Relaxed structures: I4/mmm NbPd3(001) on P4/nmm PbBrF(001)

5 cells of NbPd3(001) on 4 of PbBrF(001), with [2-10] along [100]; the film is strained by −4.2% and −4.2% in the plane and +4.5% along its normal. The learned potential PET-MAD placed the film on the substrate, for up to three pairs of terminations. DFT then relaxed up to 6 Å on each side of the interface, with the rest of the substrate held and the rest of the film rigid, and the same atoms of each slab alone.

The interface (24 Br, 24 F, 15 Nb, 24 Pb and 45 Pd atoms), relaxed in r2SCAN+rVV10:
132
Lattice="8.3485 0 0 0 8.3485 0 0 0 48" pbc="T T F"
Br 2.091 0.005 7.005
Br 6.266 0.005 7.005
Br 2.091 4.18 7.005
Br 6.266 4.18 7.005
Pb 4.17 2.081 8.281
Pb 8.344 2.081 8.281
Pb 4.17 6.255 8.281
Pb 8.344 6.255 8.281
F 0.002 0.003 9.745
F 4.177 0.003 9.745
F 2.092 2.089 9.742
F 6.266 2.089 9.742
F 0.002 4.177 9.745
F 4.177 4.177 9.745
F 2.092 6.263 9.742
F 6.266 6.263 9.742
Pb 2.087 0.002 11.202
Pb 6.261 0.002 11.202
Pb 2.087 4.176 11.202
Pb 6.261 4.176 11.202
Br 0 2.087 12.413
Br 4.174 2.087 12.413
Br 0 6.261 12.413
Br 4.174 6.261 12.413
Br 2.087 0 14.673
Br 6.261 0 14.673
Br 2.087 4.174 14.673
Br 6.261 4.174 14.673
Pb 0 2.087 15.866
Pb 4.174 2.087 15.866
Pb 0 6.261 15.866
Pb 4.174 6.261 15.866
F 0 0 17.318
F 4.174 0 17.318
F 2.087 2.087 17.318
F 6.261 2.087 17.318
F 0 4.174 17.318
F 4.174 4.174 17.318
F 2.087 6.261 17.318
F 6.261 6.261 17.318
Pb 2.087 0 18.77
Pb 6.261 0 18.77
Pb 2.087 4.174 18.77
Pb 6.261 4.174 18.77
Br 0 2.087 19.963
Br 4.174 2.087 19.963
Br 0 6.261 19.963
Br 4.174 6.261 19.963
Br 2.087 0 22.223
Br 6.261 0 22.223
Br 2.087 4.174 22.223
Br 6.261 4.174 22.223
Pb 0.045 2.05 23.433
Pb 4.13 2.046 23.436
Pb 0.04 6.308 23.434
Pb 4.127 6.304 23.436
F 4.327 0.016 24.83
F 2.071 2.248 24.834
F 2.097 6.103 24.83
F 8.177 8.338 24.828
F 4.239 4.211 24.946
F 6.295 6.217 24.95
F 6.226 2.137 24.952
F 8.315 4.14 24.957
Pb 6.253 0.002 26.231
Pb 2.103 4.179 26.229
Pb 6.268 4.179 26.199
Pb 2.088 0.004 27.509
Br 8.156 1.993 27.698
Br 4.083 2.279 27.701
Br 0.1 6.072 27.698
Br 4.363 6.359 27.701
Pd 2.087 0.007 30.264
Nb 8.107 1.187 30.33
Nb 3.265 2.335 30.33
Nb 0.909 6.026 30.331
Nb 4.417 7.179 30.33
Pd 5.595 1.324 30.434
Pd 0.775 3.514 30.433
Pd 3.409 4.849 30.436
Pd 6.929 7.039 30.435
Nb 6.261 4.184 30.632
Pd 3.769 0.78 32.478
Pd 1.315 1.69 32.478
Pd 7.16 2.535 32.519
Pd 4.614 3.284 32.52
Pd 7.91 5.081 32.52
Pd 5.363 5.831 32.52
Pd 2.859 6.676 32.478
Pd 0.406 7.585 32.478
Pd 6.262 0.009 32.704
Pd 2.087 4.183 32.704
Nb 2.087 0.009 34.592
Pd 7.978 0.871 34.617
Nb 5.442 1.658 34.632
Pd 2.949 2.467 34.617
Nb 0.438 3.364 34.632
Pd 6.261 4.183 34.618
Nb 3.736 5.002 34.632
Pd 1.225 5.899 34.617
Nb 7.081 6.708 34.632
Pd 4.545 7.495 34.617
Pd 6.261 0.009 36.695
Pd 3.757 0.844 36.694
Pd 1.252 1.679 36.695
Pd 7.097 2.514 36.694
Pd 4.592 3.348 36.695
Pd 2.087 4.184 36.694
Pd 7.931 5.018 36.695
Pd 5.427 5.853 36.694
Pd 2.922 6.688 36.695
Pd 0.418 7.523 36.694
Pd 2.086 0.011 38.779
Nb 7.932 0.844 38.779
Pd 5.426 1.68 38.779
Nb 2.923 2.514 38.779
Pd 0.416 3.35 38.779
Nb 6.262 4.183 38.779
Pd 3.756 5.02 38.779
Nb 1.253 5.853 38.779
Pd 7.095 6.689 38.779
Nb 4.592 7.523 38.779
Pd 6.262 0.011 40.748
Pd 3.757 0.845 40.748
Pd 1.253 1.68 40.748
Pd 7.097 2.515 40.748
Pd 4.592 3.35 40.748
Pd 2.088 4.184 40.748
Pd 7.932 5.02 40.748
Pd 5.427 5.854 40.748
Pd 2.923 6.689 40.748
Pd 0.418 7.524 40.748

The strained slab of I4/mmm NbPd3(001) alone (15 Nb and 45 Pd atoms), relaxed in r2SCAN+rVV10:
60
Lattice="8.3485 0 0 0 8.3485 0 0 0 24" pbc="T T F"
Pd 2.083 0.051 6.838
Pd 5.422 1.721 6.838
Pd 0.413 3.39 6.838
Pd 3.752 5.06 6.838
Pd 7.092 6.73 6.838
Nb 7.929 0.883 6.871
Nb 2.92 2.553 6.871
Nb 6.26 4.223 6.871
Nb 1.25 5.892 6.871
Nb 4.59 7.562 6.871
Pd 6.258 0.05 8.923
Pd 3.754 0.885 8.923
Pd 1.249 1.72 8.923
Pd 7.093 2.554 8.923
Pd 4.589 3.389 8.923
Pd 2.084 4.224 8.923
Pd 7.928 5.059 8.923
Pd 5.423 5.894 8.923
Pd 2.919 6.729 8.923
Pd 0.414 7.564 8.923
Nb 2.084 0.05 11.02
Pd 7.928 0.885 11.019
Nb 5.423 1.72 11.02
Pd 2.919 2.555 11.019
Nb 0.414 3.389 11.02
Pd 6.258 4.225 11.019
Nb 3.754 5.059 11.02
Pd 1.249 5.894 11.019
Nb 7.093 6.729 11.02
Pd 4.588 7.564 11.019
Pd 6.258 0.05 13.082
Pd 3.754 0.885 13.082
Pd 1.249 1.72 13.082
Pd 7.093 2.555 13.082
Pd 4.588 3.389 13.082
Pd 2.084 4.225 13.082
Pd 7.928 5.059 13.082
Pd 5.424 5.894 13.082
Pd 2.919 6.729 13.082
Pd 0.414 7.564 13.082
Pd 2.083 0.052 15.166
Nb 7.928 0.885 15.166
Pd 5.422 1.721 15.166
Nb 2.919 2.554 15.166
Pd 0.413 3.391 15.166
Nb 6.259 4.224 15.166
Pd 3.752 5.061 15.166
Nb 1.25 5.894 15.166
Pd 7.092 6.73 15.166
Nb 4.589 7.564 15.166
Pd 6.259 0.051 17.135
Pd 3.754 0.886 17.135
Pd 1.25 1.721 17.135
Pd 7.094 2.556 17.135
Pd 4.589 3.391 17.135
Pd 2.084 4.225 17.135
Pd 7.928 5.061 17.135
Pd 5.424 5.895 17.135
Pd 2.919 6.73 17.135
Pd 0.415 7.565 17.135

The interface (24 Br, 24 F, 15 Nb, 24 Pb and 45 Pd atoms), relaxed in r2SCAN+rVV10:
132
Lattice="8.3485 0 0 0 8.3485 0 0 0 48" pbc="T T F"
Br 2.091 0.005 7.438
Br 6.266 0.005 7.438
Br 2.091 4.18 7.438
Br 6.266 4.18 7.438
Pb 4.17 2.081 8.714
Pb 8.344 2.081 8.714
Pb 4.17 6.255 8.714
Pb 8.344 6.255 8.714
F 0.002 0.003 10.178
F 4.177 0.003 10.178
F 2.092 2.089 10.175
F 6.266 2.089 10.175
F 0.002 4.177 10.178
F 4.177 4.177 10.178
F 2.092 6.263 10.175
F 6.266 6.263 10.175
Pb 2.087 0.002 11.634
Pb 6.261 0.002 11.634
Pb 2.087 4.176 11.634
Pb 6.261 4.176 11.634
Br 0 2.087 12.846
Br 4.174 2.087 12.846
Br 0 6.261 12.846
Br 4.174 6.261 12.846
Br 2.087 0 15.106
Br 6.261 0 15.106
Br 2.087 4.174 15.106
Br 6.261 4.174 15.106
Pb 0 2.087 16.298
Pb 4.174 2.087 16.298
Pb 0 6.261 16.298
Pb 4.174 6.261 16.298
F 0 0 17.751
F 4.174 0 17.751
F 2.087 2.087 17.751
F 6.261 2.087 17.751
F 0 4.174 17.751
F 4.174 4.174 17.751
F 2.087 6.261 17.751
F 6.261 6.261 17.751
Pb 2.087 0 19.203
Pb 6.261 0 19.203
Pb 2.087 4.174 19.203
Pb 6.261 4.174 19.203
Br 0 2.087 20.395
Br 4.174 2.087 20.395
Br 0 6.261 20.395
Br 4.174 6.261 20.395
Br 2.087 0 22.656
Br 6.261 0 22.656
Br 2.087 4.174 22.656
Br 6.261 4.174 22.656
Pb 4.182 2.093 23.843
Pb 8.344 2.097 23.846
Pb 4.177 6.255 23.844
Pb 8.338 6.262 23.843
F 0.005 0.015 25.304
F 2.104 2.081 25.301
F 6.282 2.092 25.298
F 4.177 4.154 25.296
F 8.347 4.202 25.296
F 2.071 6.268 25.302
F 6.24 6.261 25.296
F 4.167 8.338 25.301
Pb 2.087 0.002 26.687
Pb 6.26 0.003 26.78
Pb 2.087 4.174 26.782
Pb 6.262 4.178 26.765
Br 0.038 2.138 27.845
Br 4.222 2.052 27.845
Br 4.135 6.218 27.846
Br 8.302 6.305 27.846
Pd 6.263 0.025 30.27
Pd 3.768 0.861 30.275
Pd 1.253 1.706 30.273
Pd 7.068 2.521 30.277
Pd 4.583 3.394 30.277
Pd 2.088 4.202 30.27
Pd 7.941 5.007 30.278
Pd 5.455 5.879 30.278
Pd 2.924 6.696 30.275
Pd 0.409 7.539 30.274
Pd 7.926 0.849 32.24
Pd 2.91 2.538 32.24
Pd 6.263 4.2 32.233
Pd 1.266 5.864 32.241
Pd 4.599 7.552 32.241
Nb 2.088 0.026 32.256
Nb 5.427 1.702 32.271
Nb 0.413 3.365 32.27
Nb 3.764 5.036 32.272
Nb 7.098 6.699 32.271
Pd 6.263 0.027 34.355
Pd 3.757 0.863 34.36
Pd 1.252 1.696 34.36
Pd 7.096 2.53 34.351
Pd 4.592 3.367 34.351
Pd 2.088 4.201 34.355
Pd 7.934 5.035 34.352
Pd 5.429 5.872 34.351
Pd 2.924 6.707 34.36
Pd 0.42 7.539 34.36
Pd 2.089 0.028 36.437
Nb 7.932 0.861 36.4
Pd 5.428 1.698 36.437
Nb 2.923 2.531 36.4
Pd 0.419 3.368 36.437
Nb 6.262 4.2 36.4
Pd 3.758 5.037 36.437
Nb 1.253 5.87 36.4
Pd 7.098 6.707 36.437
Nb 4.593 7.54 36.4
Pd 6.263 0.027 38.51
Pd 3.759 0.862 38.509
Pd 1.254 1.697 38.51
Pd 7.099 2.532 38.509
Pd 4.594 3.367 38.51
Pd 2.09 4.202 38.509
Pd 7.933 5.036 38.51
Pd 5.429 5.871 38.509
Pd 2.924 6.706 38.51
Pd 0.42 7.541 38.509
Nb 2.089 0.024 40.56
Pd 7.929 0.863 40.565
Nb 5.429 1.693 40.56
Pd 2.92 2.533 40.565
Nb 0.42 3.363 40.56
Pd 6.259 4.202 40.565
Nb 3.759 5.033 40.56
Pd 1.25 5.872 40.565
Nb 7.098 6.703 40.56
Pd 4.589 7.542 40.565

The strained slab of I4/mmm NbPd3(001) alone (15 Nb and 45 Pd atoms), relaxed in r2SCAN+rVV10:
60
Lattice="8.3485 0 0 0 8.3485 0 0 0 24" pbc="T T F"
Pd 6.263 0.035 6.862
Pd 3.758 0.87 6.862
Pd 1.253 1.704 6.862
Pd 7.097 2.539 6.862
Pd 4.593 3.374 6.862
Pd 2.088 4.209 6.862
Pd 7.932 5.044 6.862
Pd 5.428 5.879 6.862
Pd 2.923 6.713 6.862
Pd 0.418 7.548 6.862
Nb 2.088 0.035 8.843
Pd 7.932 0.87 8.807
Nb 5.428 1.705 8.842
Pd 2.923 2.539 8.807
Nb 0.419 3.374 8.842
Pd 6.262 4.209 8.807
Nb 3.758 5.044 8.842
Pd 1.253 5.879 8.807
Nb 7.097 6.714 8.842
Pd 4.593 7.549 8.807
Pd 6.262 0.034 10.926
Pd 3.758 0.869 10.926
Pd 1.253 1.704 10.926
Pd 7.097 2.539 10.926
Pd 4.593 3.374 10.926
Pd 2.088 4.209 10.926
Pd 7.932 5.043 10.926
Pd 5.428 5.878 10.926
Pd 2.923 6.713 10.926
Pd 0.418 7.548 10.926
Pd 2.088 0.035 13.008
Nb 7.932 0.868 12.971
Pd 5.428 1.705 13.008
Nb 2.922 2.538 12.971
Pd 0.418 3.375 13.008
Nb 6.262 4.208 12.971
Pd 3.758 5.044 13.008
Nb 1.253 5.877 12.971
Pd 7.097 6.714 13.008
Nb 4.592 7.547 12.971
Pd 6.263 0.034 15.081
Pd 3.759 0.87 15.079
Pd 1.254 1.704 15.081
Pd 7.098 2.539 15.079
Pd 4.593 3.374 15.081
Pd 2.089 4.209 15.079
Pd 7.933 5.043 15.081
Pd 5.429 5.879 15.079
Pd 2.923 6.713 15.081
Pd 0.419 7.548 15.079
Nb 2.089 0.031 17.131
Pd 7.928 0.87 17.135
Nb 5.428 1.701 17.131
Pd 2.919 2.54 17.135
Nb 0.419 3.37 17.131
Pd 6.259 4.21 17.135
Nb 3.759 5.04 17.131
Pd 1.25 5.879 17.135
Nb 7.098 6.71 17.131
Pd 4.589 7.549 17.135
